Relaxed structures from a DFT study of these cases:
- Al vacancy in Re2Al (I4/mmm)
- interstitial Re in Re2Al (I4/mmm)
- Re on Al's site in Re2Al (I4/mmm)
- interstitial Al in Re2Al (I4/mmm)
- Al on Re's site in Re2Al (I4/mmm)
- Re vacancy in Re2Al (I4/mmm)

They can include metastable forms and reference structures, such as a clean host or a free molecule. Learned potentials proposed many of the starting structures, and made any amorphous part.

A periodic cell (Al73Re144), relaxed in r2SCAN:
217
Lattice="-8.9542 8.9542 -9.5645 -8.9542 -8.9542 -9.5645 -8.9542 8.9542 9.5645" pbc="T T T"
Re -16.491 1.416 -17.498
Re -14.878 0.042 -15.842
Re -17.865 3.029 -15.842
Al -13.393 -1.484 -14.299
Al -16.383 1.524 -14.267
Al -13.405 1.523 -14.305
Al -19.391 4.514 -14.299
Al -16.385 4.502 -14.305
Re -11.931 -2.979 -12.732
Re -14.901 0.008 -12.68
Re -11.922 0.007 -12.704
Re -17.899 3.006 -12.68
Re -14.903 3.005 -12.687
Re -11.93 2.995 -12.716
Re -20.886 5.977 -12.732
Re -17.9 5.985 -12.704
Re -14.913 5.977 -12.716
Re -13.408 -1.501 -11.166
Re -16.405 1.503 -11.16
Re -13.408 1.504 -11.159
Re -19.409 4.499 -11.166
Re -16.404 4.499 -11.159
Re -13.403 4.504 -11.166
Al -8.967 -5.861 -9.565
Al -11.911 -3.02 -9.565
Al -8.973 -3.014 -9.565
Al -14.904 -0.002 -9.565
Al -11.911 -0.004 -9.565
Al -8.954 0 -9.565
Al -17.909 3.003 -9.565
Al -14.9 3.008 -9.565
Al -11.909 3.013 -9.565
Al -20.927 5.996 -9.565
Al -17.911 5.996 -9.565
Al -14.894 5.998 -9.565
Al -11.881 6.026 -9.565
Al -23.768 8.941 -9.565
Al -20.921 8.935 -9.565
Re -13.408 -1.501 -7.963
Re -10.435 -1.503 -7.951
Re -7.475 -1.506 -7.956
Re -16.405 1.503 -7.969
Re -13.408 1.504 -7.97
Re -10.432 1.505 -7.956
Re -7.472 1.502 -7.951
Re -19.409 4.499 -7.963
Re -16.404 4.499 -7.97
Re -13.403 4.504 -7.963
Re -19.411 7.472 -7.951
Re -16.402 7.475 -7.956
Re -19.414 10.432 -7.956
Re -16.405 10.435 -7.951
Re -10.45 -4.499 -7.896
Re -7.481 -4.5 -7.931
Re -10.426 4.499 -7.931
Re -7.458 4.498 -7.896
Re -22.406 7.458 -7.896
Re -13.409 7.481 -7.931
Re -10.37 7.537 -7.934
Re -22.407 10.426 -7.931
Re -13.409 10.45 -7.896
Re -7.411 7.411 -7.527
Re -10.496 10.496 -7.527
Re -5.983 -5.984 -6.391
Re -11.931 -2.979 -6.398
Re -8.948 -2.979 -6.38
Re -14.901 0.008 -6.449
Re -11.922 0.007 -6.425
Re -8.954 -0.001 -6.407
Re -17.899 3.006 -6.449
Re -14.903 3.005 -6.442
Re -11.93 2.995 -6.413
Re -8.959 2.978 -6.38
Re -20.886 5.977 -6.397
Re -17.9 5.985 -6.425
Re -14.913 5.977 -6.413
Re -11.924 5.983 -6.391
Re -14.929 8.948 -6.38
Re -20.887 8.959 -6.38
Re -17.908 8.954 -6.407
Re -8.997 5.924 -6.278
Re -5.909 5.909 -6.272
Re -11.983 8.911 -6.278
Re -11.998 11.998 -6.272
Re -8.954 8.954 -6.193
Al -16.383 1.524 -4.862
Al -4.477 -4.478 -4.782
Al -13.393 -1.484 -4.831
Al -10.438 -1.485 -4.782
Al -7.462 -1.493 -4.782
Al -13.405 1.523 -4.824
Al -10.446 1.491 -4.782
Al -7.469 1.484 -4.782
Al -19.391 4.514 -4.83
Al -16.385 4.502 -4.824
Al -13.431 4.477 -4.782
Al -4.477 4.477 -4.782
Al -19.392 7.469 -4.782
Al -16.416 7.462 -4.782
Al -19.4 10.446 -4.782
Al -16.424 10.438 -4.782
Al -7.471 4.439 -4.734
Al -10.477 4.451 -4.74
Al -13.457 7.43 -4.74
Al -10.479 7.429 -4.703
Al -7.44 7.44 -4.68
Al -13.468 10.437 -4.734
Al -10.468 10.468 -4.68
Re -14.878 0.042 -3.287
Re -17.865 3.029 -3.287
Re -2.97 -2.971 -3.173
Re -11.932 0.005 -3.185
Re -8.954 -0.001 -3.158
Re -5.975 -0.006 -3.184
Re -14.937 2.97 -3.173
Re -11.949 2.976 -3.152
Re -5.975 2.976 -3.167
Re -17.902 5.975 -3.184
Re -14.932 5.958 -3.152
Re -17.908 8.954 -3.158
Re -17.913 11.932 -3.185
Re -14.931 11.932 -3.167
Re -8.962 2.968 -3.139
Re -11.959 5.949 -3.123
Re -8.962 5.947 -3.115
Re -5.953 5.953 -3.121
Re -14.939 8.946 -3.139
Re -11.96 8.945 -3.115
Re -8.954 8.954 -3.104
Re -11.954 11.954 -3.121
Re -13.452 -1.497 -1.669
Re -4.455 1.495 -1.669
Re -19.404 4.455 -1.669
Re -16.412 13.452 -1.669
Re -10.456 -1.482 -1.614
Re -7.448 -1.479 -1.608
Re -4.454 -1.473 -1.634
Re -16.491 1.416 -1.631
Re -13.453 1.472 -1.634
Re -10.459 1.478 -1.608
Re -7.451 1.481 -1.614
Re -13.459 4.449 -1.602
Re -4.447 4.447 -1.615
Re -16.436 4.454 -1.634
Re -10.458 4.454 -1.595
Re -7.453 4.454 -1.601
Re -16.429 7.448 -1.608
Re -13.453 7.449 -1.595
Re -19.389 7.451 -1.614
Re -10.457 7.45 -1.595
Re -7.452 7.452 -1.595
Re -19.386 10.459 -1.608
Re -16.427 10.456 -1.614
Re -13.453 10.455 -1.601
Re -10.456 10.456 -1.596
Re -19.38 13.453 -1.634
Re -13.46 13.46 -1.615
Al -8.954 -0.001 0
Al -5.94 0.018 0
Al -3.094 0.012 0
Al -0.771 0.771 0
Al -14.981 2.927 0
Al -2.86 2.86 0
Al -11.967 2.955 0
Al -8.951 2.957 0
Al -5.934 2.957 0
Al -14.953 5.94 0
Al -11.962 5.945 0
Al -8.952 5.95 0
Al -5.943 5.943 0
Al -14.95 8.957 0
Al -11.958 8.955 0
Al -8.954 8.954 0
Al -17.889 11.967 0
Al -14.951 11.973 0
Al -11.964 11.964 0
Al -17.895 14.814 0
Al -15.048 15.048 0
Al -17.136 17.136 0
Re -13.459 4.449 1.602
Re -4.447 4.447 1.615
Re -10.458 4.454 1.595
Re -7.453 4.454 1.601
Re -13.453 7.449 1.595
Re -10.457 7.45 1.595
Re -7.452 7.452 1.595
Re -13.453 10.455 1.601
Re -10.456 10.456 1.596
Re -13.46 13.46 1.615
Re -8.962 2.968 3.139
Re -11.959 5.949 3.123
Re -8.962 5.947 3.115
Re -5.953 5.953 3.121
Re -14.939 8.946 3.139
Re -11.96 8.945 3.115
Re -8.954 8.954 3.104
Re -11.954 11.954 3.121
Re -11.949 2.976 3.152
Re -5.975 2.976 3.167
Re -14.932 5.958 3.152
Re -14.931 11.932 3.167
Al -7.471 4.439 4.734
Al -10.477 4.451 4.74
Al -13.457 7.43 4.74
Al -10.479 7.429 4.703
Al -7.44 7.44 4.68
Al -13.468 10.437 4.734
Al -10.468 10.468 4.68
Al -4.477 4.477 4.782
Re -8.954 8.954 6.193
Re -8.997 5.924 6.278
Re -5.909 5.909 6.272
Re -11.983 8.911 6.278
Re -11.998 11.998 6.272
Re -7.411 7.411 7.527
Re -10.496 10.496 7.527
Re -10.37 7.537 7.934

A periodic cell (Al73Re144), relaxed in r2SCAN:
217
Lattice="-8.9542 8.9542 -9.5645 -8.9542 -8.9542 -9.5645 -8.9542 8.9542 9.5645" pbc="T T T"
Re -14.908 2.975 -15.912
Re -17.868 3.025 -15.814
Al -16.379 -1.522 -14.302
Al -16.374 1.488 -14.286
Al -13.421 1.482 -14.327
Al -22.415 4.514 -14.302
Al -19.405 4.519 -14.286
Al -16.389 4.504 -14.284
Al -13.419 4.465 -14.326
Al -19.398 1.495 -14.245
Re -14.917 -2.99 -12.722
Re -11.924 -2.994 -12.734
Re -14.904 -0.011 -12.698
Re -11.933 -0.009 -12.719
Re -17.898 2.995 -12.682
Re -14.905 2.984 -12.691
Re -11.932 2.979 -12.715
Re -23.883 5.976 -12.722
Re -20.904 5.989 -12.698
Re -17.909 5.988 -12.691
Re -14.915 5.979 -12.7
Re -11.94 5.956 -12.748
Re -13.41 -1.514 -11.17
Re -16.404 1.487 -11.164
Re -13.413 1.485 -11.164
Re -19.406 4.489 -11.164
Re -16.405 4.488 -11.162
Re -13.412 4.488 -11.169
Al -9.97 -6.985 -9.565
Al -11.9 -3.034 -9.565
Al -8.954 -2.936 -9.565
Al -14.903 -0.016 -9.565
Al -11.919 -0.021 -9.565
Al -17.906 2.987 -9.565
Al -14.905 2.988 -9.565
Al -11.919 2.991 -9.565
Al -8.962 2.991 -9.565
Al -20.91 5.99 -9.565
Al -17.905 5.989 -9.565
Al -14.897 5.997 -9.565
Al -11.914 6.006 -9.565
Al -8.981 5.986 -9.565
Re -13.41 -1.514 -7.959
Re -16.404 1.487 -7.965
Re -13.413 1.485 -7.965
Re -10.441 1.484 -7.954
Re -7.474 1.489 -7.955
Re -19.406 4.489 -7.965
Re -16.405 4.488 -7.967
Re -13.412 4.488 -7.96
Re -7.477 4.49 -7.954
Re -22.408 7.483 -7.959
Re -19.408 7.48 -7.965
Re -16.405 7.481 -7.96
Re -19.409 10.453 -7.954
Re -7.547 -7.422 -7.941
Re -10.407 -4.562 -7.941
Re -10.434 -1.514 -7.943
Re -7.46 -1.5 -7.929
Re -10.443 4.487 -7.944
Re -13.407 7.486 -7.939
Re -10.454 7.478 -7.877
Re -7.477 7.467 -7.92
Re -13.415 10.439 -7.877
Re -22.407 10.459 -7.943
Re -16.406 10.451 -7.944
Re -7.391 -4.406 -7.798
Re -10.506 10.387 -7.449
Re -14.917 -2.99 -6.407
Re -11.924 -2.994 -6.395
Re -14.904 -0.011 -6.431
Re -11.933 -0.009 -6.41
Re -8.959 0 -6.395
Re -17.898 2.995 -6.447
Re -14.905 2.984 -6.438
Re -11.932 2.979 -6.414
Re -8.958 2.983 -6.405
Re -23.883 5.976 -6.407
Re -20.904 5.989 -6.431
Re -17.909 5.988 -6.438
Re -14.915 5.979 -6.429
Re -11.94 5.956 -6.381
Re -8.951 5.956 -6.37
Re -23.888 8.969 -6.395
Re -20.902 8.96 -6.41
Re -17.914 8.961 -6.414
Re -14.937 8.953 -6.381
Re -14.937 11.943 -6.37
Re -8.964 -2.969 -6.347
Re -5.94 -2.955 -6.338
Re -8.9 8.898 -6.26
Re -11.995 11.993 -6.26
Re -12.014 8.879 -6.242
Al -19.398 1.495 -4.884
Al -16.379 -1.522 -4.827
Al -13.428 -1.489 -4.782
Al -10.457 -1.482 -4.762
Al -7.474 -1.48 -4.762
Al -4.505 -1.52 -4.812
Al -16.374 1.488 -4.843
Al -13.421 1.482 -4.803
Al -10.449 1.489 -4.782
Al -7.475 1.494 -4.79
Al -22.415 4.514 -4.827
Al -19.405 4.519 -4.843
Al -16.389 4.504 -4.845
Al -13.419 4.465 -4.803
Al -10.445 4.464 -4.774
Al -7.465 4.474 -4.782
Al -13.459 7.434 -4.752
Al -22.382 7.466 -4.782
Al -19.411 7.472 -4.803
Al -16.428 7.474 -4.803
Al -19.404 10.444 -4.782
Al -16.429 10.448 -4.774
Al -19.399 13.418 -4.79
Al -16.42 13.428 -4.782
Al -10.438 7.413 -4.725
Al -13.48 10.456 -4.725
Re -17.868 3.025 -3.315
Re -14.933 0.015 -3.17
Re -11.948 0.006 -3.155
Re -8.96 0.007 -3.15
Re -5.983 -0.001 -3.183
Re -14.908 2.975 -3.217
Re -11.939 2.98 -3.17
Re -8.956 2.981 -3.159
Re -5.983 2.988 -3.194
Re -17.919 5.985 -3.217
Re -14.894 5.999 -3.226
Re -11.936 5.956 -3.155
Re -17.913 8.954 -3.17
Re -14.937 8.957 -3.155
Re -17.912 11.937 -3.159
Re -17.905 14.91 -3.194
Re -8.946 5.952 -3.139
Re -11.948 8.945 -3.135
Re -8.939 8.94 -3.126
Re -14.941 11.947 -3.139
Re -11.953 11.954 -3.126
Re -16.345 4.548 -1.766
Re -4.461 1.485 -1.688
Re -13.453 -1.472 -1.606
Re -10.454 -1.474 -1.599
Re -7.451 -1.473 -1.604
Re -4.452 -1.468 -1.626
Re -16.501 1.532 -1.624
Re -13.453 1.505 -1.622
Re -10.455 1.498 -1.611
Re -7.451 1.496 -1.62
Re -19.361 4.392 -1.624
Re -13.439 4.479 -1.636
Re -10.45 4.465 -1.609
Re -7.449 4.462 -1.611
Re -4.472 4.462 -1.644
Re -19.388 7.44 -1.622
Re -10.448 7.449 -1.608
Re -7.449 7.446 -1.601
Re -16.414 7.454 -1.636
Re -13.439 7.454 -1.616
Re -19.395 10.438 -1.611
Re -16.428 10.444 -1.609
Re -13.445 10.445 -1.608
Re -10.449 10.444 -1.604
Re -19.397 13.442 -1.62
Re -16.431 13.444 -1.611
Re -13.447 13.444 -1.601
Al -14.973 0.039 0
Al -11.96 0.02 0
Al -8.948 0.02 0
Al -5.933 0.025 0
Al -2.901 0.084 0
Al -14.875 2.985 0
Al -11.956 2.989 0
Al -8.948 2.977 0
Al -5.953 2.958 0
Al -3.176 3.018 0
Al -17.398 3.495 0
Al -5.949 5.946 0
Al -14.913 5.98 0
Al -11.95 5.956 0
Al -8.951 5.951 0
Al -17.904 8.937 0
Al -14.937 8.943 0
Al -11.946 8.947 0
Al -8.953 8.944 0
Al -14.942 11.942 0
Al -11.95 11.94 0
Al -14.947 14.944 0
Al -17.875 17.717 0
Re -13.439 4.479 1.636
Re -10.45 4.465 1.609
Re -7.449 4.462 1.611
Re -4.472 4.462 1.644
Re -10.448 7.449 1.608
Re -7.449 7.446 1.601
Re -13.439 7.454 1.616
Re -13.445 10.445 1.608
Re -10.449 10.444 1.604
Re -13.447 13.444 1.601
Re -8.946 5.952 3.139
Re -11.948 8.945 3.135
Re -8.939 8.94 3.126
Re -14.941 11.947 3.139
Re -11.953 11.954 3.126
Re -11.939 2.98 3.17
Re -8.956 2.981 3.159
Re -11.936 5.956 3.155
Re -14.937 8.957 3.155
Al -10.438 7.413 4.725
Al -13.48 10.456 4.725
Re -12.014 8.879 6.242
Re -8.9 8.898 6.26
Re -11.995 11.993 6.26
Re -10.506 10.387 7.449
Re -10.454 7.478 7.877
Re -7.477 7.467 7.92

A periodic cell (Al72Re145), relaxed in r2SCAN:
217
Lattice="-8.9542 8.9542 -9.5645 -8.9542 -8.9542 -9.5645 -8.9542 8.9542 9.5645" pbc="T T T"
Re -16.47 1.492 -17.464
Re -14.92 0.01 -15.929
Re -14.92 2.974 -15.929
Re -17.838 3.055 -15.766
Al -16.362 1.492 -14.259
Al -13.417 1.492 -14.327
Al -19.401 4.531 -14.259
Al -16.374 4.519 -14.28
Re -14.899 -0.007 -12.691
Re -11.93 -0.002 -12.721
Re -17.893 3.001 -12.663
Re -14.899 2.991 -12.691
Re -11.93 2.987 -12.721
Re -20.9 5.994 -12.691
Re -17.902 5.994 -12.691
Re -14.92 5.974 -12.733
Re -13.409 -1.514 -11.178
Re -16.393 1.492 -11.156
Re -13.408 1.492 -11.164
Re -19.401 4.5 -11.156
Re -16.395 4.499 -11.161
Re -13.409 4.499 -11.178
Al -11.915 -3.018 -9.565
Al -8.978 -3.018 -9.565
Al -14.892 -0.015 -9.565
Al -11.922 -0.019 -9.565
Al -8.972 -0.019 -9.565
Al -17.895 2.998 -9.565
Al -14.892 3 -9.565
Al -11.922 3.004 -9.565
Al -8.972 3.004 -9.565
Al -20.908 6.001 -9.565
Al -17.893 6.001 -9.565
Al -14.897 5.996 -9.565
Al -11.915 6.003 -9.565
Al -8.978 6.003 -9.565
Al -12.14 8.754 -9.565
Re -13.409 -1.514 -7.951
Re -7.484 -1.514 -7.951
Re -16.393 1.492 -7.973
Re -13.408 1.492 -7.965
Re -10.447 1.492 -7.956
Re -7.485 1.492 -7.965
Re -19.401 4.5 -7.973
Re -16.395 4.499 -7.968
Re -13.409 4.499 -7.951
Re -7.484 4.499 -7.951
Re -22.407 7.484 -7.951
Re -19.401 7.485 -7.965
Re -16.394 7.484 -7.951
Re -19.401 10.447 -7.956
Re -10.447 -4.531 -7.899
Re -7.461 -4.476 -7.893
Re -10.447 -1.519 -7.945
Re -10.447 4.504 -7.945
Re -13.432 7.461 -7.893
Re -10.447 7.516 -7.899
Re -7.461 7.461 -7.893
Re -22.413 10.447 -7.945
Re -16.389 10.447 -7.945
Re -13.378 10.447 -7.899
Re -10.447 10.447 -7.283
Re -17.893 3.001 -6.466
Re -11.929 -2.981 -6.364
Re -8.964 -2.981 -6.364
Re -14.899 -0.007 -6.438
Re -11.93 -0.002 -6.408
Re -8.963 -0.002 -6.408
Re -14.899 2.991 -6.438
Re -11.93 2.987 -6.408
Re -8.963 2.987 -6.408
Re -20.9 5.994 -6.438
Re -17.902 5.994 -6.438
Re -14.92 5.974 -6.396
Re -11.929 5.966 -6.364
Re -8.964 5.966 -6.364
Re -20.895 8.963 -6.408
Re -17.906 8.963 -6.408
Re -14.927 8.964 -6.364
Re -14.927 11.929 -6.364
Re -12.009 8.884 -6.202
Re -8.884 8.884 -6.202
Re -12.009 12.009 -6.202
Al -16.362 1.492 -4.87
Al -19.401 4.531 -4.87
Al -13.422 -1.483 -4.782
Al -10.447 -1.478 -4.763
Al -7.471 -1.483 -4.782
Al -13.417 1.492 -4.802
Al -10.447 1.492 -4.782
Al -7.476 1.492 -4.802
Al -16.374 4.519 -4.849
Al -13.422 4.468 -4.782
Al -10.447 4.463 -4.763
Al -7.471 4.468 -4.782
Al -22.376 7.471 -4.782
Al -19.401 7.476 -4.802
Al -16.425 7.471 -4.782
Al -19.401 10.447 -4.782
Al -16.43 10.447 -4.763
Al -22.376 13.422 -4.782
Al -16.425 13.422 -4.782
Al -13.473 7.42 -4.716
Al -10.447 7.408 -4.694
Al -7.42 7.42 -4.716
Al -13.485 10.447 -4.694
Al -13.473 13.473 -4.716
Al -10.447 10.447 -4.617
Re -17.838 3.055 -3.363
Re -14.92 0.01 -3.2
Re -11.941 0.009 -3.157
Re -8.952 0.009 -3.157
Re -5.973 0.01 -3.2
Re -14.92 2.974 -3.2
Re -11.941 2.976 -3.157
Re -8.952 2.976 -3.157
Re -5.973 2.974 -3.2
Re -20.883 5.973 -3.2
Re -17.919 5.973 -3.2
Re -14.928 5.965 -3.169
Re -5.965 5.965 -3.169
Re -17.918 8.952 -3.157
Re -17.918 11.941 -3.157
Re -14.928 14.928 -3.169
Re -11.945 5.945 -3.127
Re -8.948 5.945 -3.127
Re -14.948 8.948 -3.127
Re -11.955 8.938 -3.099
Re -8.938 8.938 -3.099
Re -14.948 11.945 -3.127
Re -11.955 11.955 -3.099
Re -4.478 -1.493 -1.671
Re -16.47 1.492 -1.665
Re -4.423 1.492 -1.665
Re -19.401 4.423 -1.665
Re -16.415 4.478 -1.671
Re -4.478 4.478 -1.671
Re -13.453 -1.47 -1.613
Re -10.447 -1.469 -1.6
Re -7.44 -1.47 -1.613
Re -13.458 1.492 -1.62
Re -10.447 1.492 -1.608
Re -7.435 1.492 -1.62
Re -13.453 4.455 -1.613
Re -10.447 4.454 -1.6
Re -7.44 4.455 -1.613
Re -19.401 7.435 -1.62
Re -16.438 7.44 -1.613
Re -13.453 7.44 -1.597
Re -10.447 7.439 -1.592
Re -7.44 7.44 -1.597
Re -19.401 10.447 -1.608
Re -16.439 10.447 -1.6
Re -13.454 10.447 -1.592
Re -10.447 10.447 -1.584
Re -19.401 13.458 -1.62
Re -16.438 13.453 -1.613
Re -13.453 13.453 -1.597
Al -14.957 0.024 0
Al -11.958 0.017 0
Al -8.935 0.017 0
Al -5.936 0.024 0
Re -1.492 1.492 0
Al -14.957 2.961 0
Al -11.958 2.967 0
Al -8.935 2.967 0
Al -5.936 2.961 0
Al -17.708 3.185 0
Al -3.185 3.185 0
Al -14.95 5.943 0
Al -11.954 5.938 0
Al -8.939 5.938 0
Al -5.943 5.943 0
Al -14.955 8.939 0
Al -11.953 8.94 0
Al -8.94 8.94 0
Al -14.955 11.954 0
Al -11.953 11.953 0
Al -14.95 14.95 0
Al -17.708 17.708 0
Re -13.453 4.455 1.613
Re -10.447 4.454 1.6
Re -7.44 4.455 1.613
Re -13.453 7.44 1.597
Re -10.447 7.439 1.592
Re -7.44 7.44 1.597
Re -13.454 10.447 1.592
Re -10.447 10.447 1.584
Re -13.453 13.453 1.597
Re -4.478 4.478 1.671
Re -11.945 5.945 3.127
Re -8.948 5.945 3.127
Re -14.948 8.948 3.127
Re -11.955 8.938 3.099
Re -8.938 8.938 3.099
Re -14.948 11.945 3.127
Re -11.955 11.955 3.099
Re -11.941 2.976 3.157
Re -8.952 2.976 3.157
Re -14.928 5.965 3.169
Re -5.965 5.965 3.169
Re -14.928 14.928 3.169
Al -10.447 10.447 4.617
Al -13.473 7.42 4.716
Al -10.447 7.408 4.694
Al -7.42 7.42 4.716
Al -13.485 10.447 4.694
Al -13.473 13.473 4.716
Al -10.447 4.463 4.763
Re -12.009 8.884 6.202
Re -8.884 8.884 6.202
Re -12.009 12.009 6.202
Re -11.929 5.966 6.364
Re -8.964 5.966 6.364
Re -10.447 10.447 7.283
Re -10.447 7.516 7.899
Re -7.461 7.461 7.893

A periodic cell (Al71Re144), relaxed in r2SCAN:
215
Lattice="-8.9542 8.9542 -9.5645 -8.9542 -8.9542 -9.5645 -8.9542 8.9542 9.5645" pbc="T T T"
Al -16.423 1.486 -14.374
Re -11.943 -2.981 -12.73
Re -14.93 0 -12.743
Re -11.944 0 -12.735
Re -17.908 2.978 -12.743
Re -14.929 2.979 -12.741
Re -11.943 2.981 -12.73
Re -20.89 5.966 -12.73
Re -17.908 5.964 -12.735
Re -14.927 5.966 -12.73
Re -11.933 5.975 -12.699
Re -13.439 -1.489 -11.19
Re -16.419 1.49 -11.19
Re -13.439 1.489 -11.19
Re -19.397 4.469 -11.19
Re -16.42 4.469 -11.19
Re -13.44 4.468 -11.188
Re -10.444 7.465 -11.146
Al -8.954 -5.968 -9.565
Al -11.95 -2.973 -9.565
Al -8.954 -2.971 -9.565
Al -14.93 0 -9.565
Al -11.947 0 -9.565
Al -8.954 0 -9.565
Al -17.908 2.978 -9.565
Al -14.931 2.977 -9.565
Al -11.95 2.973 -9.565
Al -8.954 2.971 -9.565
Al -20.882 5.959 -9.565
Al -17.908 5.961 -9.565
Al -14.935 5.959 -9.565
Al -11.953 5.955 -9.565
Al -8.954 5.968 -9.565
Re -10.45 -4.463 -7.952
Re -7.458 -4.463 -7.952
Re -10.45 4.463 -7.952
Re -7.458 4.463 -7.952
Re -22.372 7.458 -7.952
Re -13.445 7.458 -7.952
Re -10.444 7.465 -7.983
Re -22.372 10.45 -7.952
Re -13.445 10.45 -7.952
Re -13.439 -1.489 -7.939
Re -10.451 -1.488 -7.943
Re -7.457 -1.488 -7.943
Re -16.419 1.49 -7.939
Re -13.439 1.489 -7.939
Re -10.451 1.488 -7.943
Re -7.457 1.488 -7.943
Re -19.397 4.469 -7.939
Re -16.42 4.469 -7.939
Re -13.44 4.468 -7.941
Re -19.396 7.457 -7.943
Re -16.421 7.457 -7.943
Re -19.396 10.451 -7.943
Re -16.421 10.451 -7.943
Re -8.954 8.954 -6.479
Re -8.954 -5.974 -6.44
Re -11.943 -2.981 -6.399
Re -8.954 -2.982 -6.406
Re -14.93 0 -6.386
Re -11.944 0 -6.394
Re -8.954 0 -6.399
Re -17.908 2.978 -6.386
Re -14.929 2.979 -6.388
Re -11.943 2.981 -6.399
Re -8.954 2.982 -6.406
Re -20.89 5.966 -6.399
Re -17.908 5.964 -6.394
Re -14.927 5.966 -6.399
Re -11.933 5.975 -6.43
Re -8.954 5.974 -6.44
Re -23.882 8.954 -6.44
Re -20.89 8.954 -6.406
Re -17.908 8.954 -6.399
Re -14.927 8.954 -6.406
Re -11.934 8.954 -6.44
Al -10.444 -4.485 -4.797
Al -7.464 -4.485 -4.797
Al -4.477 -4.477 -4.782
Al -13.439 -1.49 -4.768
Al -10.447 -1.493 -4.782
Al -7.462 -1.493 -4.782
Al -4.469 -1.49 -4.768
Al -16.423 1.486 -4.755
Al -13.439 1.49 -4.768
Al -10.447 1.493 -4.782
Al -7.462 1.493 -4.782
Al -4.469 1.49 -4.768
Al -19.399 4.469 -4.768
Al -16.418 4.469 -4.768
Al -13.431 4.477 -4.782
Al -10.444 4.485 -4.797
Al -7.464 4.485 -4.797
Al -4.477 4.477 -4.782
Al -22.394 7.464 -4.797
Al -19.401 7.462 -4.782
Al -16.416 7.462 -4.782
Al -13.423 7.464 -4.797
Al -10.44 7.468 -4.809
Al -7.468 7.468 -4.809
Al -22.394 10.444 -4.797
Al -19.401 10.447 -4.782
Al -16.416 10.447 -4.782
Al -13.423 10.444 -4.797
Al -10.44 10.44 -4.809
Al -19.399 13.439 -4.768
Al -16.418 13.439 -4.768
Re -11.936 0 -3.159
Re -8.954 0 -3.165
Re -5.972 0 -3.159
Re -11.935 2.989 -3.165
Re -8.954 2.99 -3.171
Re -5.973 2.989 -3.165
Re -17.908 5.972 -3.159
Re -14.92 5.973 -3.165
Re -11.933 5.975 -3.177
Re -8.954 5.976 -3.179
Re -5.975 5.975 -3.177
Re -17.908 8.954 -3.165
Re -14.918 8.954 -3.171
Re -11.933 8.954 -3.179
Re -8.954 8.954 -3.177
Re -17.908 11.936 -3.159
Re -14.92 11.935 -3.165
Re -11.933 11.933 -3.177
Re -14.928 0 -3.124
Re -2.98 0 -3.124
Re -17.908 2.98 -3.124
Re -14.929 2.979 -3.135
Re -2.979 2.979 -3.135
Re -17.908 14.928 -3.124
Re -14.929 14.929 -3.135
Re -13.417 -1.496 -1.613
Re -10.442 -1.497 -1.622
Re -7.466 -1.497 -1.622
Re -4.491 -1.496 -1.613
Re -16.419 1.489 -1.581
Re -13.417 1.496 -1.613
Re -10.442 1.497 -1.622
Re -7.466 1.497 -1.622
Re -4.491 1.496 -1.613
Re -1.489 1.489 -1.581
Re -19.404 4.491 -1.613
Re -16.413 4.491 -1.613
Re -13.422 4.486 -1.623
Re -10.443 4.485 -1.625
Re -7.466 4.485 -1.625
Re -4.486 4.486 -1.623
Re -19.405 7.466 -1.622
Re -16.412 7.466 -1.622
Re -13.424 7.466 -1.625
Re -10.444 7.464 -1.626
Re -7.464 7.464 -1.626
Re -19.405 10.442 -1.622
Re -16.412 10.442 -1.622
Re -13.424 10.443 -1.625
Re -10.444 10.444 -1.626
Re -19.404 13.417 -1.613
Re -16.413 13.417 -1.613
Re -13.422 13.422 -1.623
Re -16.419 16.419 -1.581
Al -14.922 0 0
Al -11.925 0 0
Al -8.954 0 0
Al -5.983 0 0
Al -2.987 0 0
Al -14.91 2.999 0
Al -11.927 2.996 0
Al -8.954 2.993 0
Al -5.981 2.996 0
Al -2.999 2.999 0
Al -14.913 5.981 0
Al -11.931 5.977 0
Al -8.954 5.976 0
Al -5.977 5.977 0
Al -14.916 8.954 0
Al -11.932 8.954 0
Al -8.954 8.954 0
Al -14.913 11.927 0
Al -11.931 11.931 0
Al -14.91 14.91 0
Re -16.419 1.489 1.581
Re -1.489 1.489 1.581
Re -13.422 4.486 1.623
Re -10.443 4.485 1.625
Re -7.466 4.485 1.625
Re -4.486 4.486 1.623
Re -13.424 7.466 1.625
Re -10.444 7.464 1.626
Re -7.464 7.464 1.626
Re -13.424 10.443 1.625
Re -10.444 10.444 1.626
Re -13.422 13.422 1.623
Re -16.419 16.419 1.581
Re -14.929 2.979 3.135
Re -2.979 2.979 3.135
Re -14.929 14.929 3.135
Re -11.935 2.989 3.165
Re -8.954 2.99 3.171
Re -5.973 2.989 3.165
Re -14.92 5.973 3.165
Re -11.933 5.975 3.177
Re -8.954 5.976 3.179
Re -5.975 5.975 3.177
Re -14.918 8.954 3.171
Re -11.933 8.954 3.179
Re -8.954 8.954 3.177
Re -14.92 11.935 3.165
Re -11.933 11.933 3.177
Al -4.477 4.477 4.782
Al -10.44 7.468 4.809
Al -7.468 7.468 4.809
Al -10.44 10.44 4.809
Re -8.954 8.954 6.479
